Relaxed point defects in PdSnTe (Pbca)

Each is one defect in a periodic cell, named by the atoms that it adds and removes. Nearby atoms may have rearranged, and its site needn't be the most stable one. Unless it was free, the lattice is the bulk crystal's, which may come from another functional.

One interstitial H atom (HPd16Sn16Te16), relaxed in r2SCAN with the lattice free:
49
Lattice="-6.6232 -6.6745 0.0374 -6.6213 6.6728 -0.0105 -6.5971 0.0371 -13.0882" pbc="T T T"
Sn -12.331 -1.167 -12.255
Sn -10.868 2.169 -12.254
Sn -12.322 5.517 -12.271
Sn -10.875 -4.496 -12.246
Pd -9.963 -2.096 -11.454
Pd -13.22 -5.44 -11.403
Pd -16.596 -2.104 -11.4
Pd -13.225 1.229 -11.427
Te -14.09 -2.928 -10.751
Te -9.096 0.413 -10.774
Te -14.081 3.755 -10.782
Te -15.732 0.414 -10.743
Te -10.779 -2.894 -8.951
Te -12.387 0.367 -8.911
Te -5.785 0.416 -8.877
Te -10.771 3.739 -8.892
Pd -9.84 -5.407 -8.236
Pd -13.283 -2.126 -8.205
Pd -6.646 -2.096 -8.218
Pd -9.911 1.219 -8.215
Sn -15.631 -1.179 -7.366
Sn -9.021 -1.178 -7.386
Sn -14.051 2.167 -7.428
Sn -7.558 2.161 -7.397
H -9.827 -4.595 -6.828
Sn -12.36 -2.146 -5.7
Sn -5.743 -2.142 -5.693
Sn -10.892 1.171 -5.72
Sn -4.346 1.127 -5.516
Pd -10 -1.221 -4.884
Pd -13.256 2.126 -4.889
Pd -6.667 2.153 -4.87
Pd -9.979 5.445 -4.905
Te -9.126 -3.714 -4.165
Te -14.105 -0.389 -4.195
Te -7.512 -0.379 -4.197
Te -9.155 2.956 -4.229
Te -5.827 -3.724 -2.322
Te -10.805 -0.387 -2.323
Te -4.185 -0.388 -2.314
Te -5.829 2.955 -2.325
Pd -6.694 -1.209 -1.659
Pd -9.941 2.132 -1.665
Pd -3.32 2.131 -1.661
Pd -6.679 5.47 -1.683
Sn -9.025 4.523 -0.861
Sn -7.581 -5.483 -0.813
Sn -9.046 -2.147 -0.818
Sn -7.584 1.19 -0.84
